Relaxed crystal structures

Ba2IrO5 (Pnma), relaxed in r2SCAN+rVV10:
{"group": "Pnma", "cell": {"a": 7.289, "b": 5.662, "c": 11.488}, "sites": [["Ba", "4c", 0.0152, 0.25, 0.2132], ["Ba", "4c", 0.3365, 0.25, 0.9205], ["Ir", "4c", 0.3307, 0.25, 0.5647], ["O", "4a", 0, 0, 0], ["O", "4c", 0.2043, 0.25, 0.4139], ["O", "4c", 0.4783, 0.25, 0.6992], ["O", "8d", 0.1803, 0.0081, 0.6201]]}

Sr2IrO5 (Pnma), relaxed in r2SCAN+rVV10:
{"group": "Pnma", "cell": {"a": 7.105, "b": 5.468, "c": 10.969}, "sites": [["Sr", "4c", 0.0201, 0.25, 0.2133], ["Sr", "4c", 0.3303, 0.25, 0.9181], ["Ir", "4c", 0.32, 0.25, 0.5621], ["O", "4a", 0, 0, 0], ["O", "4c", 0.2119, 0.25, 0.3978], ["O", "4c", 0.4612, 0.25, 0.7072], ["O", "8d", 0.1617, 0.0001, 0.6142]]}

Ca2IrO5 (Pnma), relaxed in r2SCAN+rVV10:
{"group": "Pnma", "cell": {"a": 7.072, "b": 5.291, "c": 10.528}, "sites": [["Ca", "4c", 0.0046, 0.25, 0.2236], ["Ca", "4c", 0.3442, 0.25, 0.9206], ["Ir", "4c", 0.3145, 0.25, 0.5583], ["O", "4a", 0, 0, 0], ["O", "4c", 0.2193, 0.25, 0.3823], ["O", "4c", 0.4377, 0.25, 0.7153], ["O", "8d", 0.1455, -0.0023, 0.6052]]}

Ra2IrO5 (Pnma), relaxed in r2SCAN+rVV10:
{"group": "Pnma", "cell": {"a": 7.417, "b": 5.756, "c": 11.773}, "sites": [["Ra", "4c", 0.0113, 0.25, 0.2134], ["Ra", "4c", 0.3393, 0.25, 0.9209], ["Ir", "4c", 0.3354, 0.25, 0.565], ["O", "4a", 0, 0, 0], ["O", "4c", 0.2039, 0.25, 0.4203], ["O", "4c", 0.4836, 0.25, 0.6952], ["O", "8d", 0.1885, 0.0123, 0.6213]]}

Ac2MnO5 (Pnma), relaxed in r2SCAN+rVV10:
{"group": "Pnma", "cell": {"a": 7.056, "b": 5.461, "c": 11.078}, "sites": [["Mn", "4c", 0.1739, 0.25, 0.0647], ["Ac", "4c", 0.1637, 0.25, 0.422], ["Ac", "4c", 0.4749, 0.25, 0.7038], ["O", "4a", 0, 0, 0], ["O", "4c", 0.0343, 0.25, 0.203], ["O", "4c", 0.2921, 0.25, 0.8987], ["O", "8d", 0.1671, -0.0017, 0.615]]}
